Relaxed structures from a DFT study of interstitial P in SiC (P63mc)

They can include metastable forms and reference structures, such as a clean host or a free molecule. Learned potentials proposed many of the starting structures, and made any amorphous part.

A periodic cell (C48PSi48, atomic moments summing to 0.4 μB), relaxed in r2SCAN:
97
Lattice="0 0 10.0772 9.2335 5.3309 0 0 10.6619 0" pbc="T T T"
Si 6.184 5.324 0.025
Si 4.639 13.305 0.026
C 1.519 8.011 1.827
C 9.194 10.682 1.805
C 1.537 2.634 1.86
C 3.068 5.33 1.916
C 6.166 5.323 1.906
C 9.232 5.334 1.874
C 4.638 8.009 1.867
C 7.698 7.992 1.883
C 3.079 10.656 1.874
C 6.149 10.658 1.869
C 4.633 13.321 1.908
C 7.69 13.33 1.876
Si 1.453 4.416 2.404
Si 3.069 7.167 2.43
Si 0.001 1.776 2.528
Si 4.63 4.435 2.543
Si 6.159 7.101 2.517
Si 1.532 9.786 2.495
Si 4.613 9.775 2.513
Si 7.676 9.769 2.496
Si 3.084 12.432 2.509
Si 6.168 12.421 2.519
Si 9.226 12.441 2.465
Si 7.709 15.102 2.521
C 1.168 4.379 4.193
C 3.013 7.352 4.268
C 0.013 1.8 4.42
C 4.869 4.326 4.442
C 0 7.112 4.372
C 6.149 7.088 4.412
C 7.585 9.743 4.391
C 4.591 9.764 4.409
C 1.516 9.853 4.389
C 3.107 12.432 4.392
C 6.206 12.371 4.408
C 7.757 15.104 4.412
Si 2.183 5.826 4.708
Si 0.015 0.048 5.035
Si 1.606 2.735 5.044
Si 4.61 7.981 5.027
Si 7.697 7.988 5.03
Si 1.491 8.131 5.025
Si 6.117 10.626 5.036
Si 9.06 10.64 5.013
Si 3.074 10.669 5.026
Si 7.703 13.329 5.03
Si 6.265 5.332 5.062
Si 4.689 13.215 5.059
P 3.487 4.544 5.529
C 1.555 2.661 6.947
C 6.211 5.319 6.947
C 1.558 8.013 6.902
C 4.63 7.972 6.918
C 7.71 7.98 6.918
C 6.167 10.634 6.919
C 9.228 10.634 6.898
C 0.023 10.659 6.92
C 3.097 10.655 6.916
C 7.722 13.315 6.911
C 4.682 13.266 6.967
C 3.244 5.266 7.171
Si 1.583 6.198 7.465
Si 0.016 8.883 7.546
Si 3.099 8.879 7.546
Si 6.178 8.868 7.544
Si 1.556 11.539 7.549
Si 7.701 11.539 7.541
Si 0.013 3.535 7.551
Si 3.123 3.462 7.647
Si 4.717 6.231 7.637
Si 7.735 6.212 7.567
Si 4.647 11.509 7.575
Si 6.194 14.196 7.574
C 0.015 3.543 9.44
C 1.562 6.204 9.404
C 0.003 8.879 9.43
C 3.098 8.873 9.436
C 6.178 8.878 9.437
C 1.553 11.528 9.438
C 7.693 11.553 9.421
C 3.097 3.505 9.516
C 4.666 6.226 9.507
C 7.716 6.214 9.457
C 4.629 11.53 9.462
C 6.167 14.213 9.464
Si 0 5.335 10.017
Si 1.543 7.986 10.028
Si 1.545 2.631 10.072
Si 3.1 5.314 10.071
Si 4.645 8.003 10.074
Si 7.711 7.99 10.072
Si 3.087 10.646 10.069
Si 0.013 10.653 10.068
Si 6.167 10.651 10.065
Si 7.702 13.322 10.065
